Relaxed crystal structures

BaPd2P4 (I4/mmm), relaxed in r2SCAN+rVV10:
{"group": "I4/mmm", "cell": {"a": 6.82, "c": 5.939}, "sites": [["Ba", "2a", 0, 0, 0], ["Pd", "4d", 0, 0.5, 0.25], ["P", "8j", 0.2729, 0.5, 0]]}

BaCdSbP (P4/nmm), relaxed in r2SCAN+rVV10:
{"group": "P4/nmm", "origin": 2, "cell": {"a": 4.359, "c": 11.837}, "sites": [["Ba", "2c", 0.25, 0.25, 0.2378], ["Cd", "2b", 0.75, 0.25, 0.5], ["Sb", "2a", 0.75, 0.25, 0], ["P", "2c", 0.25, 0.25, 0.6357]]}

BaCdSbP (P4/nmm), relaxed in PBEsol:
{"group": "P4/nmm", "origin": 2, "cell": {"a": 4.325, "c": 11.664}, "sites": [["Ba", "2c", 0.25, 0.25, 0.2401], ["Cd", "2b", 0.75, 0.25, 0.5], ["Sb", "2a", 0.75, 0.25, 0], ["P", "2c", 0.25, 0.25, 0.6378]]}

BaZnSbP (P4/nmm), relaxed in r2SCAN+rVV10:
{"group": "P4/nmm", "origin": 2, "cell": {"a": 4.245, "c": 11.514}, "sites": [["Ba", "2c", 0.25, 0.25, 0.2496], ["Zn", "2b", 0.75, 0.25, 0.5], ["Sb", "2a", 0.75, 0.25, 0], ["P", "2c", 0.25, 0.25, 0.6165]]}

SrCdSbP (P4/nmm), relaxed in r2SCAN+rVV10:
{"group": "P4/nmm", "origin": 2, "cell": {"a": 4.302, "c": 11.249}, "sites": [["Sr", "2c", 0.25, 0.25, 0.2343], ["Cd", "2b", 0.75, 0.25, 0.5], ["Sb", "2a", 0.75, 0.25, 0], ["P", "2c", 0.25, 0.25, 0.6473]]}

BaZnAsP (P4/nmm), relaxed in r2SCAN+rVV10:
{"group": "P4/nmm", "origin": 2, "cell": {"a": 4.025, "c": 11.576}, "sites": [["Ba", "2c", 0.25, 0.25, 0.2306], ["Zn", "2b", 0.75, 0.25, 0.5], ["As", "2a", 0.75, 0.25, 0], ["P", "2c", 0.25, 0.25, 0.6231]]}

BaCdBiP (P4/nmm), relaxed in r2SCAN+rVV10:
{"group": "P4/nmm", "origin": 2, "cell": {"a": 4.453, "c": 11.79}, "sites": [["Ba", "2c", 0.25, 0.25, 0.244], ["Cd", "2b", 0.75, 0.25, 0.5], ["Bi", "2a", 0.75, 0.25, 0], ["P", "2c", 0.25, 0.25, 0.6331]]}

BaCdBiP (I4/mmm), relaxed in r2SCAN+rVV10:
{"group": "I4/mmm", "cell": {"a": 4.453, "c": 23.543}, "sites": [["Ba", "4e", 0, 0, 0.1214], ["Cd", "4d", 0, 0.5, 0.25], ["Bi", "4c", 0, 0.5, 0], ["P", "4e", 0, 0, 0.3167]]}

RaCdBiP (P4/nmm), relaxed in r2SCAN+rVV10:
{"group": "P4/nmm", "origin": 2, "cell": {"a": 4.496, "c": 12.146}, "sites": [["Ra", "2c", 0.25, 0.25, 0.2442], ["Cd", "2b", 0.75, 0.25, 0.5], ["Bi", "2a", 0.75, 0.25, 0], ["P", "2c", 0.25, 0.25, 0.6269]]}

RaZnSbP (P4/nmm), relaxed in r2SCAN+rVV10:
{"group": "P4/nmm", "origin": 2, "cell": {"a": 4.289, "c": 11.871}, "sites": [["Ra", "2c", 0.25, 0.25, 0.25], ["Zn", "2b", 0.75, 0.25, 0.5], ["Sb", "2a", 0.75, 0.25, 0], ["P", "2c", 0.25, 0.25, 0.6109]]}

BaHgSbP (P4/nmm), relaxed in r2SCAN+rVV10:
{"group": "P4/nmm", "origin": 2, "cell": {"a": 4.399, "c": 11.635}, "sites": [["Ba", "2c", 0.25, 0.25, 0.2447], ["Hg", "2b", 0.75, 0.25, 0.5], ["Sb", "2a", 0.75, 0.25, 0], ["P", "2c", 0.25, 0.25, 0.6406]]}
